Relaxed structures: Fm-3m Al(100) on R-3m CaCN2(11-20)

4 cells of Al(100) on 1 of CaCN2(11-20), with [01-1] along [1-10-1]; the film is strained by +4.1% and −4.7% in the plane and +0.6% along its normal. The learned potential PET-MAD placed the film on the substrate, for up to three pairs of terminations. DFT then relaxed up to 6 Å on each side of the interface, with the rest of the substrate held and the rest of the film rigid, and the same atoms of each slab alone.

The interface (24 Al, 10 C, 10 Ca and 20 N atoms), relaxed in r2SCAN+rVV10:
64
Lattice="5.3789 0 0 -2.4998 5.8386 0 0 0 43.2" pbc="T T F"
C 2.707 0.005 6.858
N 3.745 0.66 6.864
N -0.829 5.188 6.885
Ca -1.238 2.926 7.005
Ca 0.011 0.003 8.569
N 0.329 2.423 8.699
C 1.445 2.923 8.7
N 2.561 3.424 8.687
C 2.691 0.002 10.487
N 3.822 0.48 10.485
Ca -1.246 2.921 10.542
N -0.94 5.362 10.496
Ca 0 0 12.351
N 0.309 2.435 12.351
C 1.439 2.919 12.351
N 2.57 3.404 12.351
C 2.689 0 14.185
N 3.82 0.484 14.185
Ca -1.25 2.919 14.185
N -0.941 5.354 14.185
Ca 0 0 16.018
N 0.309 2.435 16.018
C 1.439 2.919 16.018
N 2.57 3.404 16.018
C 2.689 0 17.852
N 3.82 0.484 17.852
Ca -1.25 2.919 17.852
N -0.941 5.354 17.852
N 2.533 3.39 19.612
N 0.278 2.425 19.744
C 1.407 2.909 19.678
Ca 2.843 5.822 19.677
N 3.699 0.478 21.452
Ca 4.021 2.881 21.542
C 0.079 5.822 21.522
N -1.042 5.324 21.588
N 2.075 3.425 22.808
C 1.09 2.853 23.194
Ca 2.665 5.701 23.274
N 0.052 2.283 23.607
Al -0.169 2.398 25.61
Al -0.162 5.294 26.075
Al 2.546 2.34 26.163
Al 2.526 5.352 26.302
Al 1.049 0.963 28.113
Al -1.502 3.809 28.102
Al 1.144 3.811 28.089
Al 3.737 0.935 28.179
Al -0.244 2.383 30.107
Al 2.44 2.398 30.127
Al -0.144 5.307 30.095
Al 2.553 5.274 30.092
Al 1.055 0.921 32.14
Al 3.745 0.921 32.14
Al -1.539 3.84 32.14
Al 1.15 3.84 32.14
Al -0.245 2.379 34.16
Al 2.444 2.379 34.16
Al -0.15 5.298 34.16
Al 2.539 5.298 34.16
Al 1.053 0.916 36.196
Al 3.742 0.916 36.196
Al -1.542 3.835 36.196
Al 1.147 3.835 36.196

The slab of R-3m CaCN2(11-20) alone (10 C, 10 Ca and 20 N atoms), relaxed in r2SCAN+rVV10:
40
Lattice="5.3789 0 0 -2.4998 5.8386 0 0 0 30.24" pbc="T T F"
C 2.707 0.005 6.877
N 3.745 0.66 6.883
N -0.829 5.188 6.903
Ca -1.238 2.926 7.024
Ca 0.011 0.003 8.588
N 0.329 2.423 8.717
C 1.445 2.923 8.719
N 2.561 3.424 8.706
C 2.691 0.002 10.506
N 3.822 0.48 10.504
N -0.94 5.362 10.515
Ca -1.246 2.921 10.561
Ca 0 0 12.37
N 0.309 2.435 12.37
C 1.439 2.919 12.37
N 2.57 3.404 12.37
C 2.689 0 14.204
N 3.82 0.484 14.204
Ca -1.25 2.919 14.204
N -0.941 5.354 14.204
Ca 0 0 16.037
N 0.309 2.435 16.037
C 1.439 2.919 16.037
N 2.57 3.404 16.037
C 2.689 0 17.87
N 3.82 0.484 17.87
Ca -1.25 2.919 17.87
N -0.941 5.354 17.87
Ca 0.001 0.002 19.674
N 0.31 2.438 19.707
C 1.44 2.921 19.709
N 2.571 3.404 19.709
C 2.691 0.003 21.517
N 3.812 0.5 21.519
N -0.929 5.345 21.518
Ca -1.247 2.922 21.619
Ca 0.002 0.004 23.204
N 0.41 2.26 23.289
C 1.444 2.922 23.296
N 2.478 3.585 23.292

The strained slab of Fm-3m Al(100) alone (24 Al atoms), relaxed in r2SCAN+rVV10:
24
Lattice="5.3789 0 0 -2.4998 5.8386 0 0 0 24" pbc="T T F"
Al -0.266 2.386 6.986
Al 2.424 2.386 6.986
Al -0.171 5.305 6.986
Al 2.519 5.305 6.986
Al 1.032 0.926 8.998
Al 3.721 0.926 8.998
Al -1.563 3.845 8.998
Al 1.127 3.845 8.998
Al -0.265 2.386 10.975
Al 2.425 2.386 10.975
Al -0.17 5.305 10.975
Al 2.52 5.305 10.975
Al 1.033 0.926 13.011
Al 3.723 0.926 13.011
Al -1.562 3.846 13.011
Al 1.128 3.846 13.011
Al -0.268 2.385 15.03
Al 2.422 2.385 15.03
Al -0.173 5.304 15.03
Al 2.517 5.304 15.03
Al 1.03 0.922 17.067
Al 3.72 0.922 17.067
Al -1.565 3.841 17.067
Al 1.125 3.841 17.067
